Relaxed surfaces of La2Zn3Ga5 (Ibam)

Miller indices refer to the conventional cell with roughly a = 10.6 Å, b = 12.3 Å, c = 6.1 Å. A slab's termination, or an adsorbate's site, needn't be the most stable one. Unless it was free, the lattice is the bulk crystal's, which may come from another functional.

A (101) slab with H added as an adsorbate (Ga20HLa8Zn12), relaxed in r2SCAN with the first 20 atoms held:
41
Lattice="8.6204 0 0 -0.0764 8.62 0 0 0 24.8419" pbc="T T F"
Ga 0.71 2.876 6.75
Zn 4.856 7.117 6.808
Ga 6.835 2.787 7.117
Ga 4.931 4.629 7.147
Ga 2.35 7.196 7.139
La 7.994 5.863 7.217
Zn 0.623 0.415 7.258
La 3.704 1.596 7.285
Ga 6.702 0.219 7.429
Zn 2.379 4.621 7.408
Zn 6.236 4.069 9.319
Ga 1.89 8.479 9.409
Ga 3.69 3.879 9.632
Ga 6.046 1.527 9.706
Ga 1.644 5.912 9.659
Zn 7.955 8.195 9.703
La 4.812 7.031 9.893
La 0.566 2.756 9.982
Ga 7.767 5.717 10.405
Zn 3.574 1.44 10.499
Zn 2.807 5.029 11.834
Ga 7.229 0.718 11.939
La 5.804 3.67 12.426
La 1.499 8.048 12.457
Ga 4.751 0.494 12.637
Ga 2.652 2.596 12.629
Ga 0.336 4.943 12.614
Zn 6.96 6.863 12.64
Ga 4.427 6.565 12.946
Zn 0.164 2.341 12.968
Zn 3.969 1.863 14.774
Ga 8.296 6.323 14.916
Ga 8.167 3.771 14.993
La 2.652 4.878 15.03
La 6.968 0.69 15.213
Ga 1.448 1.877 15.185
Zn 5.756 6.057 15.178
Ga 3.957 7.911 15.182
Zn 1.452 8.02 15.527
Ga 5.662 3.554 15.639
H 6.186 2.604 16.869

A (101) slab with H added as an adsorbate (Ga20HLa8Zn12), relaxed in r2SCAN with the first 20 atoms held:
41
Lattice="8.6204 0 0 -0.0764 8.62 0 0 0 24.8419" pbc="T T F"
Ga 0.71 2.876 6.75
Zn 4.856 7.117 6.808
Ga 6.835 2.787 7.117
Ga 4.931 4.629 7.147
Ga 2.35 7.196 7.139
La 7.994 5.863 7.217
Zn 0.623 0.415 7.258
La 3.704 1.596 7.285
Ga 6.702 0.219 7.429
Zn 2.379 4.621 7.408
Zn 6.236 4.069 9.319
Ga 1.89 8.479 9.409
Ga 3.69 3.879 9.632
Ga 6.046 1.527 9.706
Ga 1.644 5.912 9.659
Zn 7.955 8.195 9.703
La 4.812 7.031 9.893
La 0.566 2.756 9.982
Ga 7.767 5.717 10.405
Zn 3.574 1.44 10.499
Zn 2.797 4.997 11.847
Ga 7.247 0.737 11.93
La 5.8 3.682 12.353
La 1.483 8.024 12.459
Ga 0.328 4.914 12.628
Zn 6.982 6.877 12.592
Ga 4.746 0.507 12.664
Ga 2.665 2.568 12.686
Ga 4.422 6.547 12.932
Zn 0.13 2.388 13.034
Zn 3.989 1.834 14.886
Ga 8.343 6.244 14.934
Zn 5.828 6.075 15.025
La 7.013 0.576 15.111
La 2.733 4.844 15.076
Ga 1.448 1.836 15.203
Ga 3.962 7.91 15.168
Ga 8.194 3.707 15.254
Zn 1.463 7.972 15.538
Ga 5.713 3.467 15.581
H 5.055 4.831 16.34

A (101) slab with H added as an adsorbate (Ga20HLa8Zn12), relaxed in r2SCAN with the first 20 atoms held:
41
Lattice="8.6204 0 0 -0.0764 8.62 0 0 0 24.8419" pbc="T T F"
Ga 0.71 2.876 6.75
Zn 4.856 7.117 6.808
Ga 6.835 2.787 7.117
Ga 4.931 4.629 7.147
Ga 2.35 7.196 7.139
La 7.994 5.863 7.217
Zn 0.623 0.415 7.258
La 3.704 1.596 7.285
Ga 6.702 0.219 7.429
Zn 2.379 4.621 7.408
Zn 6.236 4.069 9.319
Ga 1.89 8.479 9.409
Ga 3.69 3.879 9.632
Ga 6.046 1.527 9.706
Ga 1.644 5.912 9.659
Zn 7.955 8.195 9.703
La 4.812 7.031 9.893
La 0.566 2.756 9.982
Ga 7.767 5.717 10.405
Zn 3.574 1.44 10.499
Zn 2.831 4.998 11.821
Ga 7.224 0.717 11.943
La 5.837 3.691 12.36
La 1.496 8.016 12.522
Ga 0.366 4.867 12.567
Zn 6.938 6.877 12.601
Ga 4.743 0.518 12.688
Ga 2.734 2.577 12.674
Ga 4.396 6.581 12.938
Zn 0.139 2.356 12.982
Ga 8.344 6.186 14.754
Zn 4.088 1.797 14.933
Ga 1.551 1.788 15.015
La 2.696 4.831 15.051
Zn 5.776 6.014 15.051
Ga 8.212 3.658 15.2
Ga 3.907 7.855 15.242
La 7.145 0.508 15.262
Ga 5.72 3.555 15.57
Zn 1.348 7.95 15.703
H 0.236 8.429 16.837

A (101) slab with CO added as an adsorbate (CGa20La8OZn12), relaxed in r2SCAN with the first 20 atoms held:
42
Lattice="8.6204 0 0 -0.0764 8.62 0 0 0 24.8419" pbc="T T F"
Ga 0.71 2.876 6.75
Zn 4.856 7.117 6.808
Ga 6.835 2.787 7.117
Ga 4.931 4.629 7.147
Ga 2.35 7.196 7.139
La 7.994 5.863 7.217
Zn 0.623 0.415 7.258
La 3.704 1.596 7.285
Ga 6.702 0.219 7.429
Zn 2.379 4.621 7.408
Zn 6.236 4.069 9.319
Ga 1.89 8.479 9.409
Ga 3.69 3.879 9.632
Ga 6.046 1.527 9.706
Ga 1.644 5.912 9.659
Zn 7.955 8.195 9.703
La 4.812 7.031 9.893
La 0.566 2.756 9.982
Ga 7.767 5.717 10.405
Zn 3.574 1.44 10.499
Zn 2.803 4.998 11.836
Ga 7.236 0.724 11.919
La 5.809 3.672 12.352
La 1.481 8.016 12.446
Ga 0.332 4.909 12.623
Zn 6.96 6.871 12.624
Ga 4.742 0.512 12.662
Ga 2.683 2.562 12.691
Ga 4.415 6.568 12.936
Zn 0.142 2.365 13.016
Zn 3.985 1.827 14.906
Ga 8.296 6.229 14.899
La 2.658 4.835 15.045
Zn 5.754 6.02 15.094
La 6.974 0.58 15.169
Ga 1.447 1.814 15.201
Ga 8.148 3.672 15.193
Ga 3.937 7.873 15.195
Zn 1.433 7.95 15.538
Ga 5.652 3.565 15.597
C 5.712 0.589 17.54
O 5.15 0.6 18.529
